Relaxed structures: Pnma Sb2Se3(100) on Pm-3m CsPbF3(110)

2 cells of Sb2Se3(100) on 3 of CsPbF3(110), with [010] along [1-11]; the film is strained by +4.2% and +1.1% in the plane and −2.2% along its normal. The learned potential PET-MAD placed the film on the substrate, for up to three pairs of terminations. DFT then relaxed up to 6 Å on each side of the interface, with the rest of the substrate held and the rest of the film rigid, and the same atoms of each slab alone.

The interface (18 Cs, 54 F, 18 Pb, 32 Sb and 48 Se atoms), relaxed in r2SCAN+rVV10:
170
Lattice="4.8015 6.7903 0 -9.603 6.7903 0 0 0 56" pbc="T T F"
F -2.401 2.374 6.662
F -7.203 9.165 6.662
F -2.401 9.165 6.662
Pb -7.207 7.036 7.385
Pb -2.405 7.036 7.385
Pb 2.396 7.036 7.385
Cs -4.803 3.562 7.679
Cs -0.001 3.562 7.679
Cs -4.803 10.352 7.679
F 0.002 0.367 7.771
F -4.8 7.157 7.771
F 0.002 7.157 7.771
F -7.217 5.195 9.093
F -2.416 5.195 9.093
F 2.386 5.195 9.093
F -7.204 8.141 9.306
F -2.403 8.141 9.306
F 2.399 8.141 9.306
Cs 0.004 0.016 10.827
Pb -2.393 3.429 10.777
Pb 2.408 3.43 10.777
Cs -4.798 6.806 10.827
Cs 0.004 6.806 10.827
Pb -2.393 10.22 10.777
F -4.784 3.486 10.982
F 0.018 3.486 10.982
F -4.784 10.277 10.982
F -2.401 1.698 12.463
F -7.202 5.093 12.463
F -2.401 5.093 12.463
F 2.401 5.093 12.463
F -7.202 8.488 12.463
F -2.401 8.488 12.463
F 0 0 14.161
Cs -4.801 3.395 14.161
Cs 0 3.395 14.161
Pb -7.202 6.79 14.161
F -4.802 6.79 14.161
Pb -2.401 6.79 14.161
F 0 6.79 14.161
Pb 2.401 6.79 14.161
Cs -4.801 10.185 14.161
F -2.401 1.698 15.859
F -7.202 5.093 15.859
F -2.401 5.093 15.859
F 2.401 5.093 15.859
F -7.202 8.488 15.859
F -2.401 8.488 15.859
Cs 0 0 17.556
F -4.801 3.395 17.556
Pb -2.401 3.395 17.556
F 0 3.395 17.556
Pb 2.401 3.395 17.556
Cs -4.802 6.79 17.556
Cs 0 6.79 17.556
F -4.801 10.185 17.556
Pb -2.401 10.185 17.556
F -2.401 1.698 19.254
F -7.202 5.093 19.254
F -2.401 5.093 19.254
F 2.401 5.093 19.254
F -7.202 8.488 19.254
F -2.401 8.488 19.254
F -0.006 0.114 20.712
F 0.001 6.845 20.699
F -4.799 6.881 20.652
Cs -4.753 10.158 20.739
Cs -0.134 3.378 20.782
Cs -4.733 3.35 20.884
Pb -7.206 6.821 20.913
Pb -2.389 6.803 20.891
Pb 2.391 6.746 21.027
F 2.37 4.395 21.902
F -2.265 11.505 22.401
F -2.392 2.042 22.461
F -2.594 4.931 22.541
F -2.385 8.595 22.635
F -7.078 8.511 22.703
F -4.752 10.46 23.669
F -0.056 3.87 23.813
Cs -4.777 6.881 23.9
Cs 0.072 0.652 23.974
F -4.855 3.592 23.997
Pb 2.44 3.829 24.036
F 2.425 6.107 23.958
Cs -0.192 7.033 24.211
Pb -2.458 10.316 24.22
Pb -2.425 3.637 24.341
F -7.23 5.798 25.009
F -2.517 5.713 25.261
Se -4.955 11.845 26.737
Se -7.305 8.381 26.847
Sb -7.239 5.787 27.342
Se -1.357 1.665 27.588
Se 1.094 5.014 27.55
Sb -4.674 8.974 27.621
Se -4.236 6.364 28.565
Se -1.87 9.546 28.593
Sb 3.298 5.986 28.806
Sb 0.659 2.784 28.93
Sb -3.55 3.193 29.5
Sb -1.318 6.837 29.515
Se -7.929 6.237 29.901
Se -5.47 9.749 29.923
Se -1.28 4.091 30.569
Se 1.082 7.601 30.625
Sb -2.795 10.51 30.848
Sb -5.033 6.874 30.991
Se -4.827 4.2 31.612
Se -2.475 7.462 31.745
Se 1.071 2.385 32.595
Se 3.472 5.78 32.595
Sb -1.585 1.696 33.346
Sb 0.816 5.092 33.346
Se -7.33 5.768 33.591
Se -4.929 9.163 33.591
Se -1.937 4.514 34.386
Se 0.464 7.91 34.386
Sb -7.212 8.241 34.706
Sb -4.811 11.636 34.706
Sb -5.089 4.174 35.394
Sb -2.688 7.569 35.394
Se -0.736 1.092 35.716
Se 1.665 4.487 35.716
Se -4.955 6.626 36.527
Se -2.555 10.021 36.527
Sb -1.09 3.933 36.764
Sb 1.311 7.329 36.764
Se -3.755 3.23 37.504
Se -1.354 6.625 37.504
Se -7.361 8.32 38.464
Se -4.96 11.715 38.464
Sb -7.099 5.628 39.217
Sb -4.699 9.023 39.217
Se -1.363 1.544 39.459
Se 1.038 4.939 39.459
Se -4.343 6.195 40.253
Se -1.942 9.59 40.253
Sb 0.92 2.473 40.572
Sb 3.32 5.868 40.572
Sb -3.608 3.145 41.265
Sb -1.208 6.54 41.265
Se -7.95 6.221 41.591
Se -5.549 9.616 41.591
Se -1.337 4.081 42.39
Se 1.064 7.476 42.39
Sb -5.177 6.802 42.627
Sb -2.776 10.197 42.627
Se -4.931 4.087 43.378
Se -2.53 7.482 43.378
Se 1.071 2.385 44.326
Se 3.472 5.78 44.326
Sb -1.567 1.757 45.109
Sb 0.834 5.152 45.109
Se -7.333 5.767 45.386
Se -4.932 9.162 45.386
Se -1.933 4.505 46.105
Se 0.468 7.9 46.105
Sb -7.274 8.284 46.462
Sb -4.873 11.679 46.462
Sb -5.261 4.305 47.256
Sb -2.86 7.7 47.256
Se -0.693 1.076 47.436
Se 1.708 4.472 47.436
Sb -1.178 3.981 48.495
Se -5.015 6.678 48.483
Sb 1.222 7.376 48.495
Se -2.614 10.073 48.483
Se -3.761 3.244 49.287
Se -1.36 6.639 49.287

The strained slab of Pnma Sb2Se3(100) alone (32 Sb and 48 Se atoms), relaxed in r2SCAN+rVV10:
80
Lattice="4.8015 6.7903 0 -9.603 6.7903 0 0 0 35.84" pbc="T T F"
Se -7.335 8.356 6.657
Se -4.935 11.751 6.657
Sb -7.163 5.682 7.441
Sb -4.762 9.077 7.441
Se -1.365 1.59 7.464
Se 1.036 4.986 7.464
Se -4.286 6.203 8.481
Se -1.885 9.598 8.481
Sb 0.789 2.614 8.699
Sb 3.189 6.009 8.699
Sb -3.64 3.194 9.441
Sb -1.239 6.589 9.441
Se -7.897 6.207 9.837
Se -5.497 9.602 9.837
Se -1.294 4.086 10.509
Se 1.107 7.481 10.509
Sb -5.154 6.814 10.83
Sb -2.754 10.209 10.83
Se -4.872 4.069 11.593
Se -2.471 7.464 11.593
Se 1.089 2.395 12.518
Se 3.49 5.791 12.518
Sb -1.566 1.707 13.269
Sb 0.835 5.102 13.269
Se -7.311 5.778 13.514
Se -4.911 9.173 13.514
Se -1.918 4.525 14.309
Se 0.482 7.92 14.309
Sb -7.194 8.252 14.629
Sb -4.793 11.647 14.629
Sb -5.07 4.184 15.318
Sb -2.67 7.58 15.318
Se -0.717 1.102 15.639
Se 1.683 4.497 15.639
Se -4.937 6.637 16.45
Se -2.536 10.032 16.45
Sb -1.072 3.944 16.687
Sb 1.329 7.339 16.687
Se -3.737 3.24 17.427
Se -1.336 6.635 17.427
Se -7.343 8.33 18.387
Se -4.942 11.725 18.387
Sb -7.081 5.638 19.141
Sb -4.68 9.033 19.141
Se -1.345 1.554 19.382
Se 1.056 4.949 19.382
Se -4.324 6.205 20.177
Se -1.924 9.601 20.177
Sb 0.938 2.483 20.495
Sb 3.339 5.878 20.495
Sb -3.59 3.155 21.188
Sb -1.189 6.55 21.188
Se -7.932 6.231 21.514
Se -5.531 9.626 21.514
Se -1.319 4.091 22.313
Se 1.082 7.487 22.313
Sb -5.159 6.813 22.551
Sb -2.758 10.208 22.551
Se -4.912 4.097 23.302
Se -2.512 7.492 23.302
Se 1.089 2.395 24.249
Se 3.49 5.791 24.249
Sb -1.548 1.767 25.032
Sb 0.852 5.162 25.032
Se -7.314 5.777 25.309
Se -4.914 9.172 25.309
Se -1.915 4.515 26.028
Se 0.486 7.91 26.028
Sb -7.255 8.294 26.386
Sb -4.854 11.689 26.386
Sb -5.243 4.315 27.18
Sb -2.842 7.71 27.18
Se -0.675 1.087 27.36
Se 1.726 4.482 27.36
Sb -1.16 3.991 28.418
Se -4.997 6.688 28.406
Sb 1.241 7.386 28.418
Se -2.596 10.083 28.406
Se -3.743 3.255 29.211
Se -1.342 6.65 29.211
